Relaxed structures: P6/mmm HfB2(10-11) on Fm-3m Cu(111)

5 cells of HfB2(10-11) on 12 of Cu(111), with [4-51-3] along [1-21]; the film is strained by −0.9% and −3.3% in the plane and +0.5% along its normal. The learned potential PET-MAD placed the film on the substrate, for up to three pairs of terminations. DFT then relaxed up to 6 Å on each side of the interface, with the rest of the substrate held and the rest of the film rigid, and the same atoms of each slab alone.

The interface (60 B, 72 Cu and 30 Hf atoms), relaxed in r2SCAN+rVV10:
162
Lattice="0 8.7432 0 -7.5718 -4.3716 0 0 0 38.4" pbc="T T F"
Cu -5.047 -1.462 7.529
Cu -6.309 0.724 7.529
Cu -3.785 0.724 7.529
Cu -1.261 0.724 7.529
Cu -5.047 2.909 7.529
Cu -2.523 2.909 7.529
Cu 0.001 2.909 7.529
Cu -6.309 5.095 7.529
Cu -3.785 5.095 7.529
Cu -1.261 5.095 7.529
Cu -2.523 7.281 7.529
Cu 0.001 7.281 7.529
Cu -6.31 -0.734 9.556
Cu -3.786 -0.734 9.556
Cu -5.048 1.452 9.556
Cu -2.524 1.452 9.556
Cu 0 1.452 9.556
Cu -6.31 3.638 9.556
Cu -3.786 3.638 9.556
Cu -1.262 3.638 9.556
Cu -5.048 5.823 9.556
Cu -2.524 5.823 9.556
Cu 0 5.823 9.556
Cu -1.262 8.009 9.556
Cu -7.567 -4.369 11.589
Cu -6.305 -2.184 11.589
Cu -3.781 -2.184 11.589
Cu -7.567 0.002 11.589
Cu -5.043 0.002 11.589
Cu -2.519 0.002 11.589
Cu -6.305 2.188 11.589
Cu -3.781 2.188 11.589
Cu -1.257 2.188 11.589
Cu -5.043 4.374 11.589
Cu -2.519 4.374 11.589
Cu -1.257 6.559 11.589
Cu -5.052 -1.465 13.635
Cu -2.529 -1.448 13.581
Cu -3.775 0.746 13.636
Cu -1.262 0.737 13.608
Cu -3.789 5.104 13.605
Cu -7.558 -1.461 13.656
Cu -6.28 0.717 13.673
Cu -7.536 2.893 13.655
Cu -5.034 2.913 13.654
Cu -2.498 2.926 13.652
Cu -6.304 5.081 13.652
Cu -1.22 5.087 13.655
Cu -3.801 -0.713 15.638
Cu -2.516 5.856 15.562
Cu -1.276 8.001 15.565
Cu -6.305 -0.766 15.741
Cu -0.021 1.406 15.664
Cu -5.006 1.485 15.739
Cu -2.511 1.471 15.698
Cu -3.748 3.697 15.658
Cu -5.05 5.821 15.693
Cu -7.474 1.408 15.775
Cu -6.251 3.62 15.782
Cu -1.204 3.611 15.786
Cu -1.277 6.566 17.542
Cu -3.798 -2.128 17.649
Cu -2.456 4.554 17.636
Cu -0.121 8.597 17.641
Cu -6.421 -2.329 17.715
Cu -5.069 0.026 17.733
Cu -2.574 -0.013 17.655
Cu -3.707 2.369 17.712
Cu -1.293 2.072 17.887
Cu -4.965 4.465 17.871
Cu -7.549 -0.098 18.075
Cu -6.204 2.232 18.071
B -7.544 -2 19.606
B -1.493 -0.261 19.573
B -6.044 0.597 19.614
B -4.545 3.195 19.604
B -3.023 5.83 19.572
Hf -5.135 -1.677 19.969
Hf -3.62 0.949 19.97
Hf -2.115 3.574 20.009
Hf -6.656 4.45 20.007
Hf -0.601 6.199 20.02
B -2.722 -1.319 20.242
B -7.277 -0.429 20.309
B -1.209 1.323 20.266
B -5.771 2.178 20.308
B -4.254 4.792 20.264
B -3.693 -0.759 21.723
B -2.18 1.867 21.739
B -5.211 5.361 21.738
B -6.728 2.738 21.756
B -0.668 4.491 21.757
Hf -7.347 -2.144 22.091
Hf -1.288 -0.397 22.087
Hf -5.833 0.476 22.095
Hf -4.321 3.097 22.091
Hf -2.804 5.72 22.087
B -4.932 -1.791 22.441
B -3.419 0.829 22.442
B -1.91 3.455 22.456
B -6.451 4.332 22.455
B -0.397 6.081 22.46
B -7.404 -3.863 23.899
B -5.888 -1.241 23.896
B -4.374 1.382 23.897
B -2.861 4.007 23.899
B -1.348 6.63 23.899
Hf -3.476 -0.885 24.241
Hf -1.963 1.737 24.245
Hf -6.505 2.614 24.25
Hf -0.449 4.361 24.25
Hf -4.99 5.237 24.245
B -7.122 -2.277 24.61
B -1.065 -0.529 24.61
B -5.608 0.346 24.61
B -4.093 2.969 24.61
B -2.579 5.592 24.61
B -2.023 0.025 26.045
B -6.566 0.899 26.045
B -0.509 2.648 26.045
B -5.052 3.522 26.045
B -3.538 6.145 26.045
Hf -7.173 -3.994 26.394
Hf -5.659 -1.371 26.394
Hf -4.144 1.252 26.394
Hf -2.63 3.875 26.394
Hf -1.116 6.497 26.394
B -3.248 -1.016 26.747
B -1.734 1.607 26.747
B -6.277 2.481 26.747
B -0.22 4.23 26.747
B -4.763 5.104 26.747
B -5.717 -3.089 28.204
B -4.203 -0.466 28.204
B -2.688 2.157 28.204
B -7.231 3.031 28.204
B -1.174 4.78 28.204
Hf -1.797 -0.105 28.51
Hf -6.34 0.77 28.51
Hf -0.283 2.518 28.51
Hf -4.826 3.393 28.51
Hf -3.312 6.016 28.51
B -5.451 -1.493 28.888
B -3.937 1.13 28.888
B -2.423 3.753 28.888
B -6.966 4.628 28.888
B -0.908 6.376 28.888
B -6.435 -0.925 30.424
B -0.377 0.824 30.424
B -4.921 1.698 30.424
B -3.406 4.321 30.424
B -1.892 6.944 30.424
Hf -4.015 -0.571 30.657
Hf -2.501 2.052 30.657
Hf -7.044 2.926 30.657
Hf -0.987 4.675 30.657
Hf -5.53 5.549 30.657
B -1.669 -0.18 30.924
B -6.213 0.694 30.924
B -0.155 2.443 30.924
B -4.698 3.317 30.924
B -3.184 5.94 30.924

The strained slab of P6/mmm HfB2(10-11) alone (60 B and 30 Hf atoms), relaxed in r2SCAN+rVV10:
90
Lattice="0 8.7432 0 -7.5718 -4.3716 0 0 0 25.6" pbc="T T F"
B -7.451 -2.088 7.18
B -1.394 -0.339 7.18
B -5.937 0.535 7.18
B -4.422 3.158 7.18
B -2.908 5.781 7.18
Hf -5.125 -1.682 7.412
Hf -3.611 0.941 7.412
Hf -2.096 3.564 7.412
Hf -6.639 4.438 7.412
Hf -0.582 6.187 7.412
B -2.685 -1.342 7.712
B -7.228 -0.468 7.712
B -1.17 1.281 7.712
B -5.714 2.155 7.712
B -4.199 4.778 7.712
B -3.678 -0.769 9.198
B -2.164 1.854 9.198
B -6.707 2.728 9.198
B -0.649 4.477 9.198
B -5.192 5.351 9.198
Hf -7.327 -2.16 9.597
Hf -1.269 -0.411 9.597
Hf -5.812 0.463 9.597
Hf -4.298 3.086 9.597
Hf -2.784 5.709 9.597
B -4.916 -1.803 9.909
B -3.402 0.82 9.909
B -1.887 3.443 9.909
B -6.431 4.317 9.909
B -0.373 6.066 9.909
B -7.388 -3.873 11.376
B -5.874 -1.25 11.376
B -4.36 1.373 11.376
B -2.845 3.996 11.376
B -1.331 6.619 11.376
Hf -3.469 -0.89 11.721
Hf -1.954 1.733 11.721
Hf -6.497 2.608 11.721
Hf -0.44 4.356 11.721
Hf -4.983 5.23 11.721
B -7.108 -2.286 12.086
B -1.05 -0.538 12.086
B -5.593 0.337 12.086
B -4.079 2.96 12.086
B -2.565 5.582 12.086
B -2.009 0.016 13.521
B -6.552 0.89 13.521
B -0.495 2.639 13.521
B -5.038 3.513 13.521
B -3.523 6.136 13.521
Hf -7.159 -4.003 13.87
Hf -5.645 -1.38 13.87
Hf -4.13 1.242 13.87
Hf -2.616 3.865 13.87
Hf -1.101 6.488 13.87
B -3.234 -1.025 14.223
B -1.72 1.598 14.223
B -6.263 2.472 14.223
B -0.205 4.221 14.223
B -4.748 5.095 14.223
B -5.703 -3.098 15.68
B -4.189 -0.475 15.68
B -2.674 2.148 15.68
B -7.217 3.022 15.68
B -1.16 4.771 15.68
Hf -1.783 -0.114 15.986
Hf -6.326 0.76 15.986
Hf -0.269 2.509 15.986
Hf -4.812 3.383 15.986
Hf -3.297 6.006 15.986
B -5.437 -1.502 16.364
B -3.923 1.121 16.364
B -2.408 3.744 16.364
B -6.951 4.618 16.364
B -0.894 6.367 16.364
B -6.421 -0.934 17.9
B -0.363 0.814 17.9
B -4.906 1.689 17.9
B -3.392 4.312 17.9
B -1.878 6.935 17.9
Hf -4.001 -0.58 18.133
Hf -2.487 2.042 18.133
Hf -7.03 2.917 18.133
Hf -0.972 4.665 18.133
Hf -5.516 5.54 18.133
B -1.655 -0.189 18.399
B -6.198 0.685 18.399
B -0.141 2.434 18.399
B -4.684 3.308 18.399
B -3.169 5.931 18.399
